Relaxed structures from a DFT study of an adlayer of NH on Al/Sc-terminated Al3Sc(111)

They can include metastable forms and reference structures, such as a clean host or a free molecule. Learned potentials proposed many of the starting structures, and made any amorphous part.

A slab (Al48H16N16Sc16), relaxed in rev-vdW-DF2 with the first 32 atoms held:
96
Lattice="11.5808 0 0 -5.7904 10.0292 0 0 0 22.5" pbc="T T F"
Sc 0 0 6
Al 2.895 0 6
Sc 5.79 0 6
Al 8.686 0 6
Al -1.448 2.507 6
Al 1.448 2.507 6
Al 4.343 2.507 6
Al 7.238 2.507 6
Sc -2.895 5.015 6
Al 0 5.015 6
Sc 2.895 5.015 6
Al 5.79 5.015 6
Al -4.343 7.522 6
Al -1.448 7.522 6
Al 1.448 7.522 6
Al 4.343 7.522 6
Al 1.448 0.836 8.364
Al 4.343 0.836 8.364
Al 7.238 0.836 8.364
Al 10.133 0.836 8.364
Sc 0 3.343 8.364
Al 2.895 3.343 8.364
Sc 5.79 3.343 8.364
Al 8.686 3.343 8.364
Al -1.448 5.85 8.364
Al 1.448 5.85 8.364
Al 4.343 5.85 8.364
Al 7.238 5.85 8.364
Sc -2.895 8.358 8.364
Al 0 8.358 8.364
Sc 2.895 8.358 8.364
Al 5.79 8.358 8.364
Al 1.469 9.181 10.65
Al -0.023 1.697 10.691
Al 5.799 1.7 10.652
Al -1.424 4.165 10.742
Al 1.413 4.187 10.691
Al 4.372 4.183 10.684
Al 2.892 6.748 10.703
Al -4.332 9.166 10.683
Al -1.47 9.171 10.652
Al 4.288 9.165 10.702
Sc 2.895 1.671 10.813
Al 7.176 4.156 10.756
Al -2.907 6.752 10.755
Sc 8.675 1.664 10.967
Sc 0 6.699 10.973
Sc 5.779 6.693 11.187
Al 1.306 2.59 13
Al 4.525 2.658 13.027
Sc 2.992 5.18 13.024
Al -2.933 9.792 13.027
Sc 5.698 9.861 13.023
Sc 0.079 9.98 12.969
Sc 8.577 5.082 13.085
N 2.926 1.652 13.273
Al 10.019 2.454 13.59
Al -0.009 5.142 13.597
Al 8.724 0.103 13.842
Al 7.372 2.503 13.782
Al -1.375 7.408 13.803
Al 1.378 7.435 13.852
N 0.056 1.667 13.999
N 5.748 1.704 14.047
N 1.48 4.132 14.002
N -1.498 9.215 14.055
N 4.306 4.093 14.22
N -1.461 4.187 14.19
Al 5.793 5.149 14.183
Al 7.124 7.451 14.193
N -4.287 9.267 14.221
H 2.931 1.649 14.309
Al 4.44 7.465 14.35
N 1.437 9.2 14.323
N 7.282 4.182 14.527
N -2.876 6.645 14.54
N 2.868 6.615 14.567
N 4.389 9.252 14.562
N 8.734 1.706 14.79
N -0.004 6.624 14.805
H 0.244 1.647 15.011
H 5.498 1.657 15.045
H 1.593 3.978 15.014
H -1.582 9.466 15.051
H 3.966 3.832 15.155
H -1.597 4.263 15.206
H -4.229 9.697 15.155
N 5.814 6.67 15.333
H 1.186 9.348 15.309
H 7.721 4.275 15.446
H 4.712 9.65 15.448
H 2.688 6.133 15.453
H -2.743 6.206 15.455
H 8.798 1.77 15.816
H -0.023 6.533 15.83
H 5.871 6.633 16.358

A slab (Al48H16N16Sc16), relaxed in rev-vdW-DF2 with the first 32 atoms held:
96
Lattice="11.5808 0 0 -5.7904 10.0292 0 0 0 22.5" pbc="T T F"
Sc 0 0 6
Al 2.895 0 6
Sc 5.79 0 6
Al 8.686 0 6
Al -1.448 2.507 6
Al 1.448 2.507 6
Al 4.343 2.507 6
Al 7.238 2.507 6
Sc -2.895 5.015 6
Al 0 5.015 6
Sc 2.895 5.015 6
Al 5.79 5.015 6
Al -4.343 7.522 6
Al -1.448 7.522 6
Al 1.448 7.522 6
Al 4.343 7.522 6
Al 1.448 0.836 8.364
Al 4.343 0.836 8.364
Al 7.238 0.836 8.364
Al 10.133 0.836 8.364
Sc 0 3.343 8.364
Al 2.895 3.343 8.364
Sc 5.79 3.343 8.364
Al 8.686 3.343 8.364
Al -1.448 5.85 8.364
Al 1.448 5.85 8.364
Al 4.343 5.85 8.364
Al 7.238 5.85 8.364
Sc -2.895 8.358 8.364
Al 0 8.358 8.364
Sc 2.895 8.358 8.364
Al 5.79 8.358 8.364
Al -0.006 1.701 10.668
Al 5.784 1.701 10.667
Al -1.423 4.175 10.731
Al 1.396 4.174 10.749
Al 4.367 4.175 10.732
Al 7.186 4.173 10.749
Al -2.907 6.751 10.707
Al 2.883 6.751 10.707
Al -4.332 9.16 10.674
Al -1.483 9.152 10.691
Al 1.458 9.16 10.672
Al 4.307 9.152 10.692
Sc 2.884 1.65 10.806
Sc 8.674 1.649 10.807
Sc -0.013 6.692 11.179
Sc 5.778 6.692 11.18
Sc 0 9.888 13.024
Sc 5.789 9.887 13.024
Al -1.369 2.648 13.079
Al 4.422 2.649 13.081
Al 1.37 2.653 13.085
Al 7.161 2.653 13.087
Sc -2.895 5.247 13.092
Sc 2.897 5.249 13.093
Al -2.888 9.728 13.092
Al 2.903 9.726 13.092
N 2.895 1.597 13.385
N 8.685 1.595 13.384
N 0.001 1.721 13.912
N 5.791 1.721 13.912
Al 0.001 5.168 13.971
Al 5.793 5.168 13.98
N -1.498 4.125 14.206
N 1.501 4.127 14.215
N 4.293 4.126 14.209
N 7.292 4.126 14.219
Al -1.358 7.429 14.306
Al 1.356 7.423 14.306
Al 4.432 7.431 14.316
Al 7.146 7.424 14.305
N -4.28 9.234 14.274
N -1.504 9.241 14.29
N 1.51 9.233 14.274
N 4.287 9.243 14.294
H 2.892 1.568 14.422
H 8.684 1.565 14.421
N -2.896 6.611 14.797
N 2.895 6.611 14.802
H -0.003 1.804 14.938
H 5.786 1.804 14.939
H -1.76 3.924 15.18
H 1.762 3.93 15.191
H 4.028 3.924 15.183
H 7.559 3.929 15.193
H -4.222 9.692 15.194
H -1.561 9.699 15.21
H 1.572 9.69 15.194
H 4.229 9.705 15.212
N -0.002 6.601 15.287
N 5.791 6.603 15.292
H -2.897 5.968 15.59
H 2.892 5.965 15.592
H -0.001 6.486 16.308
H 5.796 6.489 16.313
